Relaxed crystal structures

Ag2BiGeO5 (P4/nmm), relaxed in r2SCAN+rVV10:
{"group": "P4/nmm", "origin": 2, "cell": {"a": 6.085, "c": 7.073}, "sites": [["Ag", "4d", 0, 0, 0], ["Bi", "2b", 0.75, 0.25, 0.5], ["Ge", "2c", 0.25, 0.25, 0.2877], ["O", "2c", 0.25, 0.25, 0.0254], ["O", "8j", 0.0355, 0.0355, 0.3166]]}

Ag2BiGeO5 (P21/c), relaxed in r2SCAN+rVV10:
{"group": "P2_1/c", "cell": {"a": 11.56, "b": 5.614, "c": 15.937, "beta": 89.61}, "sites": [["Bi", "4e", 0.3589, 0.2321, 0.0276], ["Bi", "4e", 0.187, 0.7571, 0.0221], ["Ge", "4e", 0.0979, 0.2262, 0.3895], ["Ge", "4e", 0.3907, 0.8487, 0.3605], ["Ag", "4e", 0.3158, 0.3114, 0.2382], ["Ag", "4e", 0.1362, 0.793, 0.2352], ["Ag", "4e", 0.0609, 0.2803, 0.1562], ["Ag", "4e", 0.4397, 0.7958, 0.1673], ["O", "4e", 0.2774, 0.9692, 0.1069], ["O", "4e", 0.2289, 0.4514, 0.0895], ["O", "4e", 0.956, 0.3462, 0.3964], ["O", "4e", 0.5372, 0.7574, 0.3547], ["O", "4e", 0.1328, 0.2217, 0.284], ["O", "4e", 0.3121, 0.7199, 0.2809], ["O", "4e", 0.0902, 0.9215, 0.4244], ["O", "4e", 0.3842, 0.16, 0.3659], ["O", "4e", 0.1834, 0.3983, 0.4565], ["O", "4e", 0.3555, 0.7571, 0.465]]}

Ag2BiGeO5 (P-1), relaxed in r2SCAN+rVV10:
{"group": "P-1", "cell": {"a": 5.827, "b": 9.107, "c": 5.35, "alpha": 97.7, "beta": 100.26, "gamma": 106.94}, "sites": [["Ag", "1a", 0, 0, 0], ["Ag", "1f", 0.5, 0, 0.5], ["Ag", "2i", 0.3221, 0.456, 0.2611], ["Bi", "2i", 0.6306, 0.2386, 0.0786], ["Ge", "2i", 0.0522, 0.2966, 0.6673], ["O", "2i", 0.33, 0.9831, 0.118], ["O", "2i", -0.003, 0.2612, 0.3242], ["O", "2i", 0.1676, 0.1542, 0.7897], ["O", "2i", 0.2798, 0.4792, 0.7858], ["O", "2i", 0.7735, 0.3065, 0.7461]]}

Ag2BiGeO5 (P-1), relaxed in r2SCAN+rVV10:
{"group": "P-1", "cell": {"a": 5.714, "b": 6.352, "c": 8.291, "alpha": 93.43, "beta": 94.04, "gamma": 111.24}, "sites": [["Ag", "1b", 0, 0, 0.5], ["Ag", "1f", 0.5, 0, 0.5], ["Ag", "1g", 0, 0.5, 0.5], ["Ag", "1h", 0.5, 0.5, 0.5], ["Bi", "2i", 0.4619, 0.2514, 0.1188], ["Ge", "2i", 0.0594, 0.7433, 0.1666], ["O", "2i", 0.1584, 0.5674, 0.2875], ["O", "2i", 0.106, 0.0079, 0.2688], ["O", "2i", 0.7435, 0.6133, 0.0824], ["O", "2i", 0.2753, 0.8504, 0.021], ["O", "2i", 0.6698, 0.2987, 0.3767]]}

Ag2BiGeO5 (Pbca), relaxed in r2SCAN+rVV10:
{"group": "Pbca", "cell": {"a": 11.93, "b": 5.758, "c": 15.486}, "sites": [["Bi", "8c", 0.3354, 0.2349, 0.0151], ["Ge", "8c", 0.4011, 0.8792, 0.3568], ["Ag", "8c", 0.3255, 0.3192, 0.2247], ["Ag", "8c", 0.4279, 0.8021, 0.1348], ["O", "8c", 0.2361, 0.4398, 0.1002], ["O", "8c", 0.5392, 0.7733, 0.3692], ["O", "8c", 0.3338, 0.7258, 0.2762], ["O", "8c", 0.4072, 0.183, 0.338], ["O", "8c", 0.3369, 0.87, 0.4602]]}

Ag2BiGeO5 (P-1), relaxed in r2SCAN+rVV10:
{"group": "P-1", "cell": {"a": 5.364, "b": 5.299, "c": 20.521, "alpha": 85.47, "beta": 88.83, "gamma": 121.18}, "sites": [["Ag", "1a", 0, 0, 0], ["Ag", "1f", 0.5, 0, 0.5], ["Ge", "2i", 0.3336, 0.6653, 0.0001], ["O", "2i", 0.3849, 0.9733, 0.0515], ["O", "2i", 0.9806, 0.3772, 0.0516], ["O", "2i", 0.5784, 0.5716, 0.0521], ["Ag", "2i", 0.2863, 0.9164, 0.1527], ["Ag", "2i", 0.9304, 0.2534, 0.1523], ["Ag", "2i", 0.5947, 0.5641, 0.1543], ["O", "2i", 0.2747, 0.873, 0.2546], ["O", "2i", 0.8649, 0.1945, 0.2538], ["O", "2i", 0.5315, 0.4621, 0.2562], ["Ge", "2i", 0.546, 0.1557, 0.3066], ["Bi", "2i", 0.2064, 0.4859, 0.3089], ["O", "2i", 0.4935, 0.827, 0.363], ["O", "2i", 0.8318, 0.4158, 0.358], ["O", "2i", 0.2441, 0.1496, 0.3645], ["Bi", "2i", 0.875, 0.8059, 0.4301], ["O", "2i", 0.9343, 0.1978, 0.4757]]}

Ag7BiGe3O12 (P312), relaxed in r2SCAN+rVV10:
{"group": "P312", "cell": {"a": 5.277, "c": 12.58}, "sites": [["Ag", "1a", 0, 0, 0], ["Ge", "1c", "1/3", "2/3", 0], ["Ge", "1e", "2/3", "1/3", 0], ["Bi", "1d", "1/3", "2/3", 0.5], ["Ge", "1f", "2/3", "1/3", 0.5], ["O", "6l", 0.403, -0.0002, 0.0841], ["Ag", "6l", 0.3481, 0.0058, 0.2487], ["O", "6l", 0.3826, 0.0277, 0.4137]]}

Ag2BiGeO5 (P21/c), relaxed in r2SCAN+rVV10:
{"group": "P2_1/n", "cell": {"a": 5.632, "b": 17.103, "c": 5.39, "beta": 98.53}, "sites": [["Ag", "2a", 0, 0, 0], ["Ag", "2c", 0.5, 0, 0.5], ["Ag", "4e", -0.0196, 0.2355, 0.0224], ["Bi", "4e", 0.5032, 0.1184, -0.0075], ["Ge", "4e", 0.9335, 0.1422, 0.5498], ["O", "4e", 0.3446, 0.994, 0.1295], ["O", "4e", 0.8748, 0.1226, 0.2242], ["O", "4e", 0.1182, 0.0697, 0.7188], ["O", "4e", 0.0759, 0.2325, 0.6093], ["O", "4e", 0.6425, 0.1467, 0.6454]]}

Ag2BiGeO5 (P-3), relaxed in r2SCAN+rVV10:
{"group": "P-3", "cell": {"a": 5.341, "c": 30.377}, "sites": [["Bi", "1a", 0, 0, 0], ["Bi", "1b", 0, 0, 0.5], ["Ge", "2d", "1/3", "2/3", 0.0001], ["O", "6g", 0.3947, 0, 0.0351], ["Ag", "6g", 0.3323, 0.0111, 0.1084], ["O", "6g", 0.3937, 0.0261, 0.1764], ["Ge", "2d", "2/3", "1/3", 0.2127], ["Bi", "2d", "1/3", "2/3", 0.2137], ["O", "6g", 0.6453, 0.03, 0.2484], ["Ag", "6g", 0.6721, 0.0174, 0.3167], ["O", "6g", 0.6409, 0.0261, 0.3849], ["Ge", "2d", "2/3", "1/3", 0.4201], ["Bi", "2d", "1/3", "2/3", 0.4208], ["O", "6g", 0.3835, 0.0294, 0.4561]]}

Ag2BiGeO5 (P21/c), relaxed in r2SCAN+rVV10:
{"group": "P2_1/n", "cell": {"a": 10.025, "b": 10.724, "c": 5.491, "beta": 87.17}, "sites": [["Ag", "4e", 0.0933, 0.1195, 0.0399], ["Ag", "4e", 0.1194, 0.5675, 0.4738], ["Bi", "4e", 0.8386, 0.0829, 0.5158], ["Ge", "4e", 0.1488, 0.2594, 0.5237], ["O", "4e", 0.999, 0.9749, 0.251], ["O", "4e", 0.2153, 0.1282, 0.3684], ["O", "4e", 0.1821, 0.262, 0.8335], ["O", "4e", 0.975, 0.2559, 0.474], ["O", "4e", 0.2227, 0.3946, 0.3917]]}

Ag2BiGeO5 (P21/c), relaxed in r2SCAN+rVV10:
{"group": "P2_1/n", "cell": {"a": 10.437, "b": 9.681, "c": 5.728, "beta": 109.56}, "sites": [["Ag", "2a", 0, 0, 0], ["Ag", "2b", 0, 0.5, 0.5], ["Ag", "4e", -0.1097, 0.3966, 0.8715], ["Bi", "4e", 0.8631, 0.126, 0.4198], ["Ge", "4e", 0.1431, 0.2713, 0.2925], ["O", "4e", 0.9348, 0.9486, 0.2786], ["O", "4e", 0.1639, 0.0898, 0.2603], ["O", "4e", 1.0046, 0.293, 0.4036], ["O", "4e", 0.2953, 0.3231, 0.5139], ["O", "4e", 0.111, 0.3591, 0.0132]]}

Ag2BiGeO5 (P21/c), relaxed in r2SCAN+rVV10:
{"group": "P2_1/c", "cell": {"a": 7.978, "b": 11.579, "c": 5.764, "beta": 81.42}, "sites": [["Bi", "4e", 0.0239, 0.3373, 0.2415], ["Ag", "4e", 0.4314, 0.3163, 0.3471], ["Ag", "4e", 0.2941, 0.4421, 0.7897], ["Ge", "4e", 0.2922, 0.5991, 0.3138], ["O", "4e", 0.1835, 0.2278, 0.4097], ["O", "4e", 0.2646, 0.4517, 0.2452], ["O", "4e", 0.4494, 0.6556, 0.1036], ["O", "4e", 0.3347, 0.6025, 0.6071], ["O", "4e", 0.0891, 0.6634, 0.3395]]}

Ag2BiGeO5 (P-1), relaxed in r2SCAN+rVV10:
{"group": "P-1", "cell": {"a": 7.932, "b": 11.611, "c": 5.719, "alpha": 90.49, "beta": 79.92, "gamma": 90.76}, "sites": [["Bi", "2i", 0.0275, 0.3407, 0.2315], ["Bi", "2i", 0.0247, 0.1663, 0.7337], ["Ag", "2i", 0.4303, 0.3096, 0.3323], ["Ag", "2i", 0.4464, 0.1821, 0.794], ["Ag", "2i", 0.2523, 0.0479, 0.2065], ["Ag", "2i", 0.3093, 0.4469, 0.7877], ["Ge", "2i", 0.2897, 0.8989, 0.6922], ["Ge", "2i", 0.2859, 0.6006, 0.3256], ["O", "2i", 0.1931, 0.2723, 0.9001], ["O", "2i", 0.1802, 0.2236, 0.3896], ["O", "2i", 0.2582, 0.0457, 0.7782], ["O", "2i", 0.4802, 0.8577, 0.7741], ["O", "2i", 0.3007, 0.88, 0.3823], ["O", "2i", 0.1023, 0.8297, 0.8437], ["O", "2i", 0.268, 0.4525, 0.2619], ["O", "2i", 0.4488, 0.6593, 0.1179], ["O", "2i", 0.3251, 0.6151, 0.6209], ["O", "2i", 0.078, 0.6564, 0.3396]]}

Ag2BiGeO5 (Cc), relaxed in r2SCAN+rVV10:
{"group": "Cc", "cell": {"a": 7.706, "b": 11.412, "c": 6.015, "beta": 80.2}, "sites": [["Bi", "4a", 0.024, 0.0841, 0.2415], ["Ag", "4a", 0.4209, 0.0566, 0.4338], ["Ag", "4a", 0.1795, 0.229, 0.7233], ["O", "4a", 0.1827, 0.9616, 0.3998], ["Ge", "4a", 0.7082, 0.1538, 0.7595], ["O", "4a", 0.7418, 0.3018, 0.8453], ["O", "4a", 0.5992, 0.081, 0.9981], ["O", "4a", 0.5822, 0.1864, 0.5495], ["O", "4a", 0.9138, 0.0947, 0.6475]]}

Ag2BiGeO5 (P-1), relaxed in r2SCAN+rVV10:
{"group": "P-1", "cell": {"a": 6.109, "b": 8.58, "c": 6.549, "alpha": 87.8, "beta": 116.58, "gamma": 116.15}, "sites": [["Ag", "1a", 0, 0, 0], ["Ag", "1f", 0.5, 0, 0.5], ["Ag", "2i", 0.3701, 0.3415, 0.3427], ["Bi", "2i", 0.6484, 0.244, 0.0206], ["Ge", "2i", 0.0597, 0.3168, 0.6442], ["O", "2i", 0.4105, 1.0291, 0.1477], ["O", "2i", 0.0001, 0.2491, 0.364], ["O", "2i", 0.1945, 0.1872, 0.8243], ["O", "2i", 0.3098, 0.5406, 0.7517], ["O", "2i", 0.7552, 0.2754, 0.6495]]}

Ag2BiGeO5 (P-1), relaxed in r2SCAN+rVV10:
{"group": "P-1", "cell": {"a": 5.81, "b": 6.714, "c": 13.669, "alpha": 88.17, "beta": 86.48, "gamma": 64.52}, "sites": [["Ag", "1a", 0, 0, 0], ["Ag", "1f", 0.5, 0, 0.5], ["Ag", "2i", -0.002, 0.4715, 0.6025], ["Ag", "2i", 0.1368, 0.6486, 0.2054], ["Ag", "2i", 0.4751, 0.554, 0.4009], ["Bi", "2i", 0.3514, 0.2962, 0.0017], ["Bi", "2i", 0.4725, 0.9942, 0.2367], ["Ge", "2i", 0.0128, 0.9615, 0.603], ["Ge", "2i", 0.1631, 0.6717, 0.803], ["O", "2i", 0.004, 0.2899, 0.9638], ["O", "2i", 0.1457, 0.3194, 0.1938], ["O", "2i", 0.1768, 0.8971, 0.2859], ["O", "2i", 0.1902, 0.8204, 0.4862], ["O", "2i", 0.2166, 0.8609, 0.8738], ["O", "2i", 0.2231, 0.1176, 0.61], ["O", "2i", 0.2234, 0.1753, 0.3993], ["O", "2i", 0.2459, 0.723, 0.6794], ["O", "2i", 0.3726, 0.4012, 0.8316], ["O", "2i", 0.3942, 0.9842, 0.0834]]}
